Relaxed crystal structures

Li2Co3NbO8 (P63mc), relaxed in r2SCAN+U:
{"group": "P6_3mc", "cell": {"a": 5.695, "c": 9.307}, "sites": [["Li", "2a", 0, 0, 0], ["Li", "2b", "1/3", "2/3", 0.0968], ["Co", "6c", 0.1696, 0.8304, 0.7804], ["Nb", "2b", "1/3", "2/3", 0.5013], ["O", "2a", 0, 0, 0.1866], ["O", "2b", "1/3", "2/3", 0.8846], ["O", "6c", 0.1642, 0.8358, 0.3977], ["O", "6c", 0.4818, 0.5182, 0.6608]]}

LiCo2O4 (I41/amd), relaxed in HSE06:
{"group": "I4_1/amd", "origin": 2, "cell": {"a": 5.632, "c": 7.889}, "sites": [["Li", "4a", 0, 0.75, 0.125], ["Co", "8d", 0, 0, 0.5], ["O", "16h", 0, 0.0289, 0.2634]]}

LiCoNbO4 (P4122), relaxed in r2SCAN+U:
{"group": "P4_122", "cell": {"a": 6.098, "c": 8.375}, "sites": [["Li", "4a", 0, 0.2166, 0], ["Nb", "4b", 0.5, 0.2143, 0], ["Co", "4c", 0.2578, 0.2578, 0.375], ["O", "8d", -0.0186, 0.2636, 0.253], ["O", "8d", 0.5187, 0.2663, 0.2338]]}

LiCoNbO4 (Imma), relaxed in r2SCAN+U:
{"group": "Imma", "cell": {"a": 5.959, "b": 6.132, "c": 8.688}, "sites": [["Nb", "4a", 0, 0, 0], ["Co", "4d", 0.25, 0.25, 0.75], ["Li", "4e", 0, 0.25, 0.3577], ["O", "8h", 0, -0.0176, 0.2249], ["O", "8i", 0.2211, 0.25, 0.0031]]}

LiCo2O4 (P2/m), relaxed in r2SCAN+U:
{"group": "P2/m", "cell": {"a": 4.829, "b": 2.809, "c": 5.09, "beta": 109.89}, "sites": [["Co", "1a", 0, 0, 0], ["Co", "1e", 0.5, 0.5, 0], ["Li", "1f", 0, 0.5, 0.5], ["O", "2m", 0.2515, 0, 0.7922], ["O", "2n", 0.768, 0.5, 0.7985]]}

LiCoNbO4 (P212121), relaxed in r2SCAN+U:
{"group": "P2_12_12_1", "cell": {"a": 8.407, "b": 8.608, "c": 8.63}, "sites": [["Li", "4a", 0.624, 0.6365, 0.6103], ["Li", "4a", 0.9974, 0.9927, 0.9969], ["Co", "4a", 0.253, 0.2523, 0.2571], ["Co", "4a", 0.1261, 0.3677, 0.8823], ["Nb", "4a", 0.8807, 0.1134, 0.3548], ["Nb", "4a", 0.3645, 0.8876, 0.1442], ["O", "4a", 0.3925, 0.3796, 0.3922], ["O", "4a", 0.8567, 0.8548, 0.8708], ["O", "4a", 0.1111, 0.124, 0.3902], ["O", "4a", 0.3779, 0.1101, 0.1224], ["O", "4a", 0.1269, 0.3919, 0.1215], ["O", "4a", 0.1256, 0.1282, 0.8585], ["O", "4a", 0.8733, 0.1273, 0.1403], ["O", "4a", 0.1386, 0.8576, 0.1272]]}

LiCoNbO4 (Cmc21), relaxed in r2SCAN+U:
{"group": "Cmc2_1", "cell": {"a": 5.978, "b": 10.447, "c": 9.79}, "sites": [["Li", "4a", 0, -0.0025, 0], ["Li", "4a", 0, 0.3457, 0.0829], ["Nb", "4a", 0, 0.1732, 0.7594], ["Co", "8b", 0.2527, 0.9067, 0.781], ["Nb", "4a", 0, 0.341, 0.4903], ["O", "4a", 0, 0.9999, 0.1887], ["O", "4a", 0, 0.3159, 0.8879], ["O", "4a", 0, 0.1717, 0.4066], ["O", "8b", 0.2489, 0.9123, 0.3973], ["O", "4a", 0, 0.4651, 0.6401], ["O", "8b", 0.7233, 0.7431, 0.6437]]}
